Relaxed structures from a DFT study of interstitial H in amorphous In-Zn oxide (In:Zn = 1:5)

They can include metastable forms and reference structures, such as a clean host or a free molecule. Learned potentials proposed many of the starting structures, and made any amorphous part.

A periodic cell (HIn12O78Zn60, charge +1), relaxed in r2SCAN:
151
Lattice="12.2209 0 0 0 12.2209 0 0 0 12.2209" pbc="T T T"
O 3.058 0.466 0.011
O 5.219 6.782 0.036
Zn 7.645 1.16 0.052
Zn 3.463 5.877 0.29
In 4.874 11.695 0.305
O 5.584 1.775 0.381
Zn 10.388 6.082 0.483
Zn 3.541 2.223 0.645
O 2.749 3.999 0.614
Zn 6.556 5.435 0.572
O 0.137 5.774 0.609
O 0.339 10.14 0.601
O 11.914 0.664 0.738
Zn 10.282 1.94 0.801
Zn 1.443 11.837 0.78
Zn 0.334 3.796 0.965
In 10.68 11.156 0.961
O 9.124 0.301 1.142
O 10.347 7.96 1.109
O 8.409 5.831 1.21
In 4.933 8.54 1.243
Zn 1.148 8.56 1.25
O 2.901 7.66 1.259
O 7.055 9.159 1.265
Zn 8.381 7.799 1.627
O 5.375 4.734 1.942
O 10.789 3.378 1.952
O 7.96 2.799 2.123
O 4.871 10.638 2.137
In 5.91 2.785 2.318
O 3.775 2.416 2.635
Zn 2.93 4.252 2.6
Zn 9.101 4.49 2.587
Zn 0.195 5.813 2.668
O 1.932 11.787 2.703
Zn 8.544 1.036 2.791
O 0.612 7.741 2.949
Zn 6.624 10.223 2.915
O 0.978 4.03 2.987
O 10.839 10.509 3.007
O 5.543 7.729 3.162
Zn 2.587 7.544 3.341
In 10.784 8.184 3.323
Zn 3.437 10.788 3.421
Zn 5.132 5.896 3.477
O 10.631 6.007 3.455
O 8.699 8.662 3.486
Zn 0.202 11.502 3.636
O 7.529 11.808 3.554
Zn 11.456 2.597 3.692
O 3.126 5.779 3.775
In 2.596 1.321 3.935
Zn 9.088 10.61 3.919
O 9.769 1.591 4.176
O 0.533 1.191 4.341
O 2.91 9.161 4.303
O 6.211 2.155 4.352
Zn 7.05 8.04 4.377
O 8.522 4.553 4.559
Zn 6.03 0.189 4.697
Zn 8.081 2.706 4.758
O 4.039 12.196 4.782
Zn 1.192 4.091 4.992
O 6.336 9.842 4.99
O 5.293 4.964 5.175
Zn 10.348 5.122 5.177
Zn 4.762 3.12 5.26
O 2.785 2.959 5.402
Zn 4.592 9.097 5.408
O 11.537 3.592 5.502
O 10.886 8.244 5.527
O 0.362 10.884 5.516
Zn 7.1 5.17 5.808
Zn 3.446 5.738 5.836
O 9.362 11.024 5.81
Zn 1.788 9.702 5.873
O 1.246 5.759 5.992
O 7.39 7.093 6.009
In 9.922 0.765 6.06
Zn 0.164 7.247 6.067
Zn 0.985 0.448 6.17
O 4.171 7.448 6.397
Zn 9.239 7.506 6.527
Zn 10.993 10.002 6.457
O 8.536 2.164 6.641
O 6.256 0.054 6.685
O 3.441 10.066 6.845
In 7.497 10.474 6.878
O 10.031 5.765 7.089
In 4.217 11.922 7.095
O 11.623 0.98 7.166
O 5.052 2.668 7.235
Zn 5.893 7.357 7.284
O 2.487 0.809 7.351
Zn 11.674 2.933 7.35
O 1.19 8.334 7.361
H 5.492 3.514 7.49
Zn 9.036 3.992 7.537
Zn 6.876 1.774 7.583
O 7.147 4.268 7.565
O 3.162 4.956 7.696
O 9.002 9.063 7.678
In 2.934 2.825 7.787
Zn 3.118 8.354 7.788
Zn 1.181 5.278 7.903
O 6.127 9.227 7.9
O 11.6 10.41 8.267
O 0.992 3.358 8.434
O 8.181 11.49 8.702
Zn 0.031 12.187 8.722
O 10.257 3.183 8.787
O 5.523 6.389 8.958
Zn 7.73 8.415 9.001
Zn 0.238 8.76 9.016
Zn 3.687 6.028 9.2
In 10.208 6.416 9.245
Zn 6.954 5.14 9.255
O 0.01 5.814 9.345
O 4.673 11.767 9.291
O 8.203 6.607 9.412
O 7.079 1.8 9.537
Zn 5.076 9.832 9.525
In 9.864 10.524 9.471
O 3.727 8.289 9.595
Zn 9.244 1.652 9.689
Zn 6.636 12.1 9.68
O 10.688 8.371 9.852
O 10.654 0.342 9.977
O 3.71 2.526 9.997
Zn 11.575 3.953 10.046
O 1.298 0.093 10.105
Zn 3.113 0.56 10.103
Zn 5.624 7.478 10.545
O 6.72 9.063 10.514
Zn 5.653 2.69 10.634
O 2.634 5.582 10.712
Zn 2.274 3.627 10.822
O 0.944 8.31 10.884
O 10.159 5.132 11.015
Zn 12.187 1.117 11.064
O 6.681 4.351 11.071
Zn 0.857 6.348 11.073
Zn 2.685 8.959 11.112
Zn 8.578 4.155 11.35
O 0.451 3.034 11.357
O 9.037 2.324 11.554
O 9.658 10.193 11.594
O 6.764 11.743 11.639
Zn 11.178 8.749 11.706
O 4.207 9.816 11.806
Zn 7.723 10.025 11.877

A periodic cell (HIn12O78Zn60, charge +1), relaxed in HSE06:
151
Lattice="12.2209 0 0 0 12.2209 0 0 0 12.2209" pbc="T T T"
O 3.074 0.457 0.011
O 5.202 6.799 0.03
Zn 7.645 1.181 0.102
Zn 3.448 5.885 0.296
In 4.865 11.669 0.321
O 5.582 1.803 0.385
Zn 6.531 5.445 0.549
Zn 10.388 6.086 0.48
Zn 3.562 2.219 0.65
O 2.748 3.993 0.614
O 0.136 5.782 0.602
O 0.333 10.126 0.603
O 11.92 0.646 0.721
Zn 10.292 1.925 0.802
Zn 1.448 11.829 0.792
Zn 0.329 3.808 0.961
In 10.687 11.15 0.962
O 10.348 7.958 1.11
O 9.145 0.294 1.151
O 8.406 5.808 1.193
O 7.051 9.136 1.248
O 2.892 7.644 1.289
Zn 1.137 8.542 1.264
In 4.923 8.529 1.271
Zn 8.388 7.789 1.621
O 5.384 4.728 1.938
O 10.785 3.37 1.952
O 7.943 2.759 2.104
O 4.894 10.652 2.159
In 5.906 2.79 2.322
O 3.775 2.411 2.64
Zn 2.914 4.237 2.606
Zn 9.08 4.462 2.574
Zn 0.177 5.817 2.667
O 1.943 11.783 2.708
Zn 8.554 1.016 2.8
Zn 6.643 10.204 2.905
O 0.967 4.039 2.986
O 0.6 7.744 2.968
O 10.847 10.509 3.002
O 5.558 7.718 3.156
In 10.777 8.178 3.328
Zn 2.579 7.545 3.354
Zn 3.447 10.786 3.425
Zn 5.12 5.889 3.467
O 10.622 6.018 3.46
O 8.702 8.663 3.477
Zn 0.216 11.49 3.648
O 7.542 11.787 3.554
Zn 11.457 2.594 3.697
O 3.123 5.773 3.774
In 2.608 1.317 3.933
Zn 9.105 10.602 3.933
O 9.764 1.587 4.188
O 0.555 1.193 4.329
O 6.212 2.144 4.338
O 2.925 9.163 4.317
Zn 7.059 8.039 4.384
O 8.518 4.533 4.546
Zn 6.039 0.175 4.689
Zn 8.077 2.692 4.767
O 4.039 12.202 4.784
Zn 1.19 4.088 4.993
O 6.348 9.834 4.988
O 5.295 4.955 5.165
Zn 10.34 5.109 5.172
Zn 4.77 3.114 5.265
O 2.79 2.953 5.389
Zn 4.602 9.1 5.433
O 11.536 3.586 5.503
O 10.886 8.246 5.522
O 0.376 10.886 5.527
Zn 7.1 5.16 5.8
Zn 3.449 5.733 5.827
O 9.369 11.043 5.819
Zn 1.81 9.717 5.889
O 1.236 5.758 5.992
O 7.392 7.076 6.003
In 9.916 0.775 6.065
Zn 0.172 7.262 6.073
Zn 0.977 0.464 6.162
O 4.168 7.44 6.406
Zn 9.234 7.502 6.54
Zn 10.994 10.002 6.461
O 8.528 2.157 6.648
O 6.257 0.034 6.678
O 3.464 10.076 6.864
In 7.512 10.472 6.875
O 10.031 5.761 7.088
In 4.219 11.939 7.076
O 11.613 0.978 7.156
O 5.063 2.666 7.235
O 2.502 0.819 7.327
Zn 5.894 7.333 7.279
Zn 11.671 2.928 7.358
O 1.193 8.345 7.366
H 5.536 3.496 7.482
Zn 9.016 3.998 7.549
Zn 6.873 1.742 7.591
O 7.13 4.283 7.574
O 3.161 4.933 7.682
O 9.007 9.07 7.668
In 2.943 2.818 7.779
Zn 3.117 8.343 7.788
O 6.149 9.21 7.848
Zn 1.176 5.258 7.893
O 11.586 10.41 8.277
O 1.006 3.347 8.414
O 8.165 11.455 8.717
Zn 0.018 12.185 8.721
O 10.251 3.189 8.783
O 5.513 6.423 8.986
Zn 7.728 8.432 9.003
Zn 0.232 8.771 9.021
Zn 3.727 5.918 9.205
In 10.212 6.427 9.242
Zn 6.952 5.182 9.263
O 0.003 5.811 9.335
O 4.683 11.789 9.271
O 8.218 6.626 9.365
Zn 5.085 9.864 9.395
O 7.086 1.792 9.54
In 9.863 10.538 9.478
O 3.743 8.372 9.589
Zn 9.248 1.668 9.705
Zn 6.648 12.101 9.719
O 10.683 8.372 9.854
O 10.65 0.345 9.97
O 3.706 2.539 9.993
O 1.307 0.104 10.085
Zn 3.122 0.571 10.105
Zn 11.554 3.968 10.05
O 6.688 9.117 10.478
Zn 5.666 2.691 10.642
Zn 5.528 7.572 10.55
O 2.637 5.584 10.708
Zn 2.263 3.626 10.829
O 0.947 8.316 10.881
O 10.147 5.154 11.003
Zn 12.201 1.112 11.056
O 6.691 4.359 11.06
Zn 0.859 6.358 11.053
Zn 2.682 8.988 11.097
O 0.433 3.041 11.351
Zn 8.582 4.16 11.387
O 9.039 2.328 11.565
O 9.653 10.205 11.592
Zn 11.171 8.764 11.704
O 6.749 11.763 11.678
O 4.163 9.8 11.906
Zn 7.702 10.031 11.869

A periodic cell (HIn12O78Zn60, charge +1), relaxed in r2SCAN:
151
Lattice="12.2209 0 0 0 12.2209 0 0 0 12.2209" pbc="T T T"
O 3.094 0.446 0.036
O 5.224 6.774 0.022
Zn 7.663 1.166 0.061
Zn 3.474 5.87 0.303
In 4.918 11.684 0.294
O 5.606 1.756 0.398
Zn 10.39 6.112 0.455
Zn 3.542 2.222 0.641
O 2.737 4.003 0.621
Zn 6.541 5.442 0.608
O 0.119 5.777 0.587
O 0.349 10.141 0.604
O 11.928 0.677 0.74
Zn 10.299 1.946 0.814
Zn 1.456 11.847 0.767
Zn 0.349 3.801 0.985
In 10.701 11.172 0.986
O 9.139 0.317 1.147
O 10.344 7.975 1.105
O 8.419 5.813 1.184
In 4.973 8.528 1.236
O 2.929 7.684 1.263
Zn 1.196 8.599 1.274
O 7.091 9.175 1.278
Zn 8.385 7.79 1.656
O 5.354 4.712 1.941
O 10.787 3.386 1.968
O 7.949 2.799 2.139
O 4.878 10.605 2.119
In 5.896 2.77 2.356
O 3.764 2.413 2.619
Zn 2.939 4.25 2.617
Zn 9.104 4.481 2.585
Zn 0.207 5.831 2.655
O 1.936 11.774 2.696
Zn 8.542 1.032 2.801
O 0.642 7.749 2.947
Zn 6.617 10.212 2.942
O 0.982 4.056 2.978
O 10.837 10.496 3.008
O 5.621 7.64 3.103
In 10.814 8.197 3.304
O 10.64 6.021 3.443
Zn 2.619 7.574 3.371
Zn 3.459 10.806 3.417
Zn 5.121 5.85 3.499
O 8.722 8.616 3.53
Zn 0.212 11.483 3.625
O 7.536 11.795 3.558
Zn 11.434 2.593 3.707
O 3.125 5.795 3.781
In 2.595 1.326 3.931
Zn 9.083 10.584 3.925
O 9.749 1.593 4.202
O 0.513 1.19 4.288
O 2.943 9.19 4.334
O 6.214 2.172 4.378
Zn 7.045 7.974 4.386
O 8.523 4.566 4.564
Zn 6.064 0.215 4.737
Zn 8.082 2.71 4.754
O 4.054 12.217 4.759
Zn 1.191 4.106 4.988
O 6.369 9.769 4.972
O 5.251 4.9 5.2
Zn 10.363 5.131 5.156
O 2.731 2.945 5.397
Zn 4.764 3.05 5.443
O 11.539 3.607 5.507
O 10.955 8.262 5.5
Zn 4.606 9.175 5.47
O 0.355 10.882 5.504
Zn 7.056 5.121 5.795
O 9.385 11.008 5.805
Zn 3.454 5.736 5.855
Zn 1.86 9.834 5.918
O 1.266 5.775 6
O 7.393 7.034 6.046
Zn 0.267 7.32 6.048
Zn 0.914 0.49 6.109
In 9.843 0.758 6.097
O 4.163 7.472 6.406
Zn 9.286 7.541 6.351
Zn 11.01 10.014 6.483
O 8.491 2.181 6.661
O 6.355 12.208 6.669
O 3.522 10.177 6.878
In 7.51 10.455 6.852
O 10.011 5.785 7.07
In 4.243 12.134 7.099
O 11.567 0.983 7.163
O 4.808 2.105 7.171
Zn 5.872 7.372 7.296
O 2.291 0.725 7.429
Zn 11.679 2.923 7.352
O 1.225 8.41 7.372
Zn 9.059 3.971 7.486
Zn 6.724 2.049 7.577
O 7.154 4.222 7.566
O 9.036 9.008 7.59
O 3.178 4.91 7.697
In 2.914 2.763 7.802
Zn 3.148 8.438 7.791
Zn 1.208 5.25 7.892
O 6.155 9.209 7.935
H 8.08 6.36 8.092
O 11.634 10.458 8.295
O 0.986 3.349 8.454
Zn 0.177 0.017 8.676
O 10.265 3.24 8.788
O 8.177 11.36 8.755
O 5.529 6.358 8.96
O 8.175 6.534 9.044
Zn 7.814 8.588 9.001
Zn 0.256 8.808 9.026
Zn 3.672 6.021 9.175
In 10.294 6.452 9.161
Zn 6.738 4.921 9.27
O 0.06 5.821 9.342
O 4.697 11.786 9.323
O 7.098 1.84 9.532
Zn 5.105 9.859 9.534
In 9.948 10.655 9.531
O 3.758 8.277 9.593
Zn 6.658 12.145 9.625
Zn 9.237 1.736 9.693
O 10.668 8.377 9.848
O 10.672 0.44 9.946
Zn 11.576 3.987 10.048
Zn 3.125 0.535 10.14
O 3.704 2.511 10.065
O 1.304 0.064 10.188
Zn 5.586 7.488 10.523
O 6.816 8.964 10.551
Zn 5.64 2.631 10.688
O 2.649 5.594 10.718
Zn 2.27 3.639 10.833
O 10.088 5.248 10.937
O 0.961 8.335 10.867
Zn 12.18 1.147 11.059
O 6.673 4.337 11.103
Zn 0.883 6.371 11.08
Zn 2.715 8.962 11.11
O 0.429 3.065 11.364
Zn 8.583 4.189 11.401
O 9.049 2.365 11.576
O 9.706 10.222 11.607
O 6.802 11.746 11.61
Zn 11.204 8.765 11.71
O 4.276 9.802 11.757
Zn 7.758 10.037 11.884

A periodic cell (HIn12O78Zn60, charge +1), relaxed in HSE06:
151
Lattice="12.2209 0 0 0 12.2209 0 0 0 12.2209" pbc="T T T"
O 3.107 0.438 0.037
O 5.2 6.792 0.016
Zn 7.664 1.189 0.108
Zn 3.45 5.883 0.309
In 4.907 11.656 0.31
O 5.601 1.782 0.408
Zn 10.404 6.116 0.446
Zn 3.561 2.218 0.647
O 2.733 3.999 0.622
Zn 6.498 5.45 0.591
O 0.129 5.789 0.578
O 0.346 10.123 0.606
O 11.938 0.656 0.725
Zn 10.314 1.933 0.815
Zn 1.465 11.833 0.783
Zn 0.358 3.817 0.982
In 10.71 11.166 0.986
O 8.415 5.77 1.149
O 10.342 7.968 1.101
O 9.165 0.312 1.153
O 2.917 7.656 1.306
In 4.954 8.518 1.265
Zn 1.188 8.577 1.287
O 7.085 9.147 1.253
Zn 8.391 7.778 1.641
O 5.355 4.702 1.948
O 10.791 3.38 1.967
O 7.933 2.76 2.121
O 4.903 10.618 2.144
In 5.891 2.771 2.359
O 3.762 2.405 2.627
Zn 2.93 4.236 2.624
Zn 9.088 4.45 2.573
Zn 0.19 5.836 2.655
O 1.946 11.762 2.705
Zn 8.55 1.009 2.805
Zn 6.64 10.188 2.927
O 0.975 4.067 2.979
O 0.628 7.751 2.968
O 10.846 10.492 2.999
O 5.64 7.624 3.095
In 10.806 8.191 3.304
O 10.629 6.029 3.444
Zn 2.61 7.57 3.389
Zn 3.473 10.8 3.426
Zn 5.112 5.843 3.5
O 8.723 8.616 3.515
Zn 0.225 11.465 3.64
O 7.55 11.773 3.554
Zn 11.439 2.587 3.71
O 3.124 5.786 3.791
In 2.603 1.316 3.929
Zn 9.102 10.577 3.935
O 9.745 1.593 4.205
O 0.531 1.185 4.277
O 6.216 2.158 4.362
Zn 7.052 7.972 4.391
O 2.956 9.188 4.351
O 8.52 4.547 4.553
Zn 6.073 0.199 4.73
O 4.051 0.001 4.762
Zn 8.077 2.697 4.758
Zn 1.189 4.105 4.988
O 6.377 9.761 4.962
Zn 10.356 5.114 5.147
O 5.261 4.886 5.197
O 2.731 2.935 5.382
Zn 4.765 3.038 5.431
O 11.537 3.599 5.509
O 10.955 8.262 5.488
Zn 4.617 9.176 5.501
O 0.361 10.876 5.519
Zn 7.061 5.106 5.799
O 9.391 11.037 5.809
Zn 3.459 5.725 5.85
Zn 1.88 9.846 5.933
O 1.253 5.772 6.005
O 7.396 7.013 6.039
Zn 0.272 7.331 6.048
Zn 0.905 0.491 6.103
In 9.844 0.777 6.093
Zn 9.288 7.536 6.348
O 4.16 7.459 6.415
Zn 10.993 10.009 6.493
O 8.49 2.182 6.663
O 6.356 12.191 6.661
In 7.524 10.46 6.833
O 3.541 10.184 6.901
O 10.01 5.787 7.075
In 4.253 12.146 7.082
O 11.56 0.981 7.154
O 4.812 2.103 7.166
Zn 5.873 7.342 7.29
O 2.308 0.725 7.4
Zn 11.683 2.916 7.363
O 1.218 8.419 7.376
Zn 9.058 3.977 7.491
Zn 6.723 2.074 7.598
O 7.157 4.231 7.588
O 9.041 9.017 7.553
O 3.178 4.877 7.68
In 2.913 2.745 7.776
Zn 3.135 8.414 7.785
Zn 1.204 5.229 7.885
O 6.177 9.191 7.859
H 8.104 6.393 8.071
O 11.608 10.463 8.313
O 1.004 3.334 8.44
Zn 0.161 0.015 8.676
O 10.27 3.248 8.784
O 8.149 11.288 8.787
O 5.521 6.387 8.99
O 8.182 6.567 9.021
Zn 7.813 8.622 8.98
Zn 0.237 8.816 9.027
Zn 3.723 5.891 9.184
In 10.291 6.455 9.163
Zn 6.773 4.983 9.287
O 0.05 5.814 9.331
O 4.708 11.805 9.31
Zn 5.106 9.891 9.37
O 7.107 1.836 9.542
O 3.777 8.38 9.58
In 9.946 10.693 9.553
Zn 9.241 1.777 9.721
Zn 6.671 12.15 9.661
O 10.655 8.369 9.847
O 10.666 0.457 9.946
Zn 3.137 0.551 10.142
O 3.709 2.524 10.068
Zn 11.553 4.004 10.063
O 1.314 0.08 10.164
Zn 5.51 7.578 10.53
O 6.771 9.027 10.499
Zn 5.654 2.642 10.702
O 2.652 5.595 10.711
Zn 2.262 3.636 10.837
O 10.078 5.262 10.928
O 0.961 8.342 10.857
Zn 12.2 1.144 11.057
O 6.68 4.348 11.1
Zn 0.887 6.383 11.053
Zn 2.706 9.004 11.082
O 0.416 3.071 11.361
Zn 8.582 4.217 11.498
O 9.05 2.385 11.598
O 9.701 10.231 11.61
Zn 11.196 8.776 11.702
O 6.785 11.77 11.652
O 4.215 9.785 11.874
Zn 7.729 10.04 11.866

A periodic cell (HIn12O78Zn60, charge +1), relaxed in r2SCAN:
151
Lattice="12.2209 0 0 0 12.2209 0 0 0 12.2209" pbc="T T T"
O 3.126 0.474 0.053
Zn 7.655 1.208 0.19
Zn 3.501 5.917 0.306
In 4.958 11.687 0.296
O 5.571 1.793 0.437
Zn 10.399 6.086 0.448
O 2.876 4.026 0.619
Zn 6.567 5.532 0.584
O 0.135 5.748 0.579
O 0.415 10.124 0.583
O 11.992 0.646 0.746
Zn 10.33 1.884 0.696
Zn 3.518 2.199 0.759
Zn 1.54 11.782 0.799
In 10.733 11.146 0.863
Zn 0.245 3.764 1.025
O 10.381 7.968 1.049
O 9.191 0.3 1.167
O 8.451 5.822 1.185
O 7.08 9.171 1.174
In 4.928 8.546 1.287
Zn 1.219 8.564 1.277
O 2.918 7.607 1.354
Zn 8.416 7.829 1.554
O 7.952 2.704 1.951
O 10.722 3.259 2.002
O 5.439 4.753 1.951
O 4.966 10.672 2.159
In 5.918 2.806 2.36
Zn 9.079 4.448 2.549
Zn 2.928 4.291 2.604
Zn 0.2 5.867 2.637
O 3.769 2.461 2.706
O 1.996 11.776 2.714
Zn 8.629 1.053 2.842
O 0.984 4.1 2.909
Zn 6.723 10.189 2.869
O 10.866 10.492 2.924
O 0.619 7.775 2.98
O 5.654 7.616 3.079
In 10.78 8.199 3.31
O 10.63 6.028 3.436
Zn 2.599 7.555 3.407
O 8.716 8.695 3.419
Zn 3.531 10.813 3.435
Zn 5.139 5.843 3.523
Zn 0.23 11.463 3.54
O 7.549 11.803 3.514
Zn 11.235 2.456 3.808
O 3.145 5.784 3.821
In 2.555 1.323 3.949
Zn 9.162 10.698 3.859
O 0.46 1.176 4.23
Zn 7.123 7.934 4.303
O 2.982 9.187 4.319
O 6.228 2.186 4.362
O 9.608 1.476 4.453
O 8.496 4.547 4.511
Zn 6.097 0.223 4.699
O 4.073 0.037 4.755
Zn 8.074 2.704 4.852
Zn 1.103 4.1 4.909
O 6.357 9.705 4.868
O 5.29 4.891 5.227
Zn 10.31 5.169 5.163
Zn 4.705 3.055 5.343
O 2.666 2.961 5.379
O 0.404 10.828 5.403
O 11.471 3.607 5.457
Zn 4.626 9.095 5.452
O 10.865 8.243 5.551
Zn 7.105 5.169 5.805
Zn 3.414 5.694 5.845
O 9.356 10.937 5.781
Zn 1.912 9.828 5.923
O 1.203 5.747 5.966
O 7.45 7.096 6.017
Zn 0.213 7.306 6.027
Zn 0.704 0.465 6.053
O 4.177 7.406 6.402
Zn 11.072 10.055 6.366
In 9.438 0.64 6.531
Zn 9.266 7.581 6.624
In 7.445 10.291 6.638
O 6.402 12.095 6.618
O 8.315 2.325 6.785
O 3.584 10.153 6.874
In 4.239 12.149 7.005
O 4.73 2.095 7.094
O 10.004 5.782 7.115
O 11.402 0.888 7.192
Zn 11.584 2.838 7.25
O 2.189 0.674 7.31
Zn 5.9 7.246 7.272
O 1.273 8.354 7.306
Zn 6.529 2.479 7.598
Zn 9.014 4.068 7.622
In 2.785 2.705 7.706
O 7.102 4.419 7.674
O 3.109 4.834 7.651
Zn 1.122 5.223 7.849
Zn 3.174 8.351 7.782
O 6.17 9.129 7.805
O 8.955 9.201 7.801
O 11.716 10.399 8.177
O 0.873 3.306 8.375
Zn 0.342 12.12 8.641
O 8.609 12.091 8.717
O 10.259 3.139 8.776
O 5.444 6.48 9.036
Zn 0.301 8.738 8.95
Zn 7.679 8.431 9.069
Zn 3.743 5.73 9.17
Zn 5.085 10.001 9.202
O 4.818 11.916 9.203
O 0.033 5.783 9.35
In 10.232 6.398 9.277
Zn 6.902 5.277 9.405
In 9.994 10.537 9.395
O 8.228 6.661 9.461
Zn 6.787 12.217 9.522
Zn 9.711 1.433 9.634
O 6.678 2.012 9.562
O 3.726 8.606 9.574
O 10.749 8.364 9.782
H 7.526 2.311 9.928
O 3.638 2.59 10.039
Zn 11.64 3.899 9.997
O 11.049 0.171 10.081
Zn 3.29 0.594 10.141
O 1.546 12.153 10.125
O 6.611 9.248 10.433
Zn 5.332 7.757 10.537
O 2.669 5.609 10.714
O 0.962 8.325 10.836
Zn 5.408 2.851 10.892
Zn 2.262 3.665 10.933
O 10.174 5.07 11.005
Zn 0.283 1.03 11.099
O 6.702 4.354 11.145
Zn 0.892 6.369 11.061
Zn 2.607 9.202 11.053
O 9.016 2.207 11.357
O 0.459 3.008 11.402
Zn 8.61 4.093 11.395
O 9.668 10.191 11.508
O 6.819 11.855 11.535
Zn 11.225 8.731 11.648
Zn 7.717 10.093 11.799
O 4.093 9.844 11.984
O 5.228 6.845 12.212

A periodic cell (HIn12O78Zn60, charge +1), relaxed in HSE06:
151
Lattice="12.2209 0 0 0 12.2209 0 0 0 12.2209" pbc="T T T"
O 3.136 0.461 0.055
Zn 7.651 1.208 0.209
Zn 3.492 5.927 0.296
In 4.942 11.662 0.299
O 5.569 1.806 0.45
Zn 10.393 6.09 0.448
O 2.893 4.026 0.622
Zn 6.559 5.525 0.576
O 0.127 5.756 0.576
O 0.406 10.123 0.582
O 11.989 0.64 0.736
Zn 10.321 1.874 0.696
Zn 3.535 2.191 0.763
Zn 1.534 11.788 0.81
In 10.738 11.146 0.87
Zn 0.232 3.778 1.022
O 10.383 7.97 1.051
O 9.2 0.29 1.169
O 8.453 5.807 1.182
O 7.081 9.157 1.175
O 2.916 7.619 1.349
In 4.934 8.534 1.288
Zn 1.2 8.561 1.288
Zn 8.426 7.825 1.562
O 7.939 2.677 1.956
O 10.715 3.255 1.995
O 5.463 4.742 1.961
O 4.96 10.662 2.153
In 5.913 2.803 2.362
Zn 9.055 4.425 2.543
Zn 2.914 4.276 2.607
Zn 0.189 5.874 2.633
O 3.767 2.453 2.712
O 1.993 11.781 2.72
Zn 8.622 1.03 2.843
O 0.973 4.106 2.909
Zn 6.709 10.175 2.871
O 10.866 10.493 2.923
O 0.615 7.781 2.99
O 5.658 7.619 3.076
In 10.781 8.196 3.317
O 10.634 6.045 3.446
Zn 2.603 7.56 3.397
O 8.723 8.684 3.423
Zn 3.527 10.818 3.43
Zn 5.13 5.843 3.513
O 7.55 11.781 3.512
Zn 0.231 11.462 3.556
Zn 11.245 2.455 3.808
O 3.144 5.785 3.812
Zn 9.16 10.672 3.869
In 2.562 1.322 3.953
O 0.48 1.179 4.236
Zn 7.124 7.933 4.313
O 2.987 9.191 4.32
O 9.611 1.472 4.442
O 6.233 2.18 4.351
O 8.496 4.536 4.51
Zn 6.098 0.219 4.695
O 4.07 0.041 4.751
Zn 8.077 2.697 4.854
Zn 1.101 4.107 4.909
O 6.366 9.698 4.878
O 5.292 4.893 5.222
Zn 10.31 5.162 5.156
Zn 4.716 3.056 5.341
O 2.672 2.966 5.366
O 0.402 10.828 5.415
O 11.471 3.603 5.458
Zn 4.625 9.103 5.46
O 10.862 8.245 5.55
Zn 7.103 5.165 5.808
Zn 3.42 5.7 5.841
O 9.35 10.949 5.788
Zn 1.92 9.834 5.918
O 1.197 5.753 5.966
O 7.445 7.086 6.021
Zn 0.219 7.319 6.034
Zn 0.71 0.46 6.059
O 4.173 7.413 6.407
Zn 11.065 10.051 6.375
In 9.46 0.647 6.498
Zn 9.259 7.578 6.629
In 7.444 10.3 6.643
O 6.391 12.085 6.61
O 8.325 2.304 6.781
O 3.589 10.171 6.873
In 4.246 12.158 7.001
O 4.737 2.1 7.093
O 10.01 5.783 7.117
O 11.4 0.885 7.185
O 2.218 0.688 7.283
Zn 11.59 2.833 7.256
Zn 5.893 7.256 7.276
O 1.267 8.371 7.312
Zn 6.541 2.467 7.613
Zn 9.023 4.065 7.618
O 3.112 4.828 7.648
In 2.787 2.71 7.667
O 7.114 4.401 7.671
Zn 1.126 5.211 7.843
Zn 3.169 8.372 7.774
O 6.179 9.135 7.799
O 8.955 9.216 7.792
O 11.695 10.401 8.192
O 0.891 3.3 8.355
Zn 0.313 12.12 8.658
O 8.597 12.078 8.741
O 10.261 3.135 8.775
O 5.443 6.481 9.041
Zn 0.29 8.746 8.959
Zn 7.688 8.441 9.063
Zn 3.757 5.7 9.173
Zn 5.083 10 9.187
O 4.82 11.914 9.198
O 0.025 5.781 9.338
In 10.235 6.406 9.274
Zn 6.908 5.288 9.389
O 8.239 6.665 9.413
In 9.985 10.551 9.402
Zn 9.694 1.428 9.628
O 6.688 2.009 9.576
O 3.733 8.607 9.565
Zn 6.781 12.216 9.557
O 10.738 8.361 9.785
H 7.528 2.304 9.954
Zn 11.63 3.91 9.994
O 11.041 0.18 10.079
Zn 3.293 0.615 10.132
O 3.65 2.602 10.059
O 1.544 12.194 10.11
O 6.621 9.257 10.423
Zn 5.342 7.767 10.536
O 2.666 5.612 10.71
O 0.959 8.327 10.841
Zn 5.421 2.857 10.903
Zn 2.266 3.668 10.942
O 10.166 5.089 10.992
Zn 0.887 6.371 11.045
Zn 2.623 9.174 11.048
Zn 0.276 1.045 11.095
O 6.715 4.365 11.132
O 9.002 2.206 11.358
O 0.452 3.023 11.398
Zn 8.618 4.091 11.398
O 9.673 10.205 11.508
Zn 11.217 8.748 11.647
O 6.798 11.854 11.569
Zn 7.712 10.093 11.809
O 4.103 9.821 11.991
O 5.226 6.848 12.212
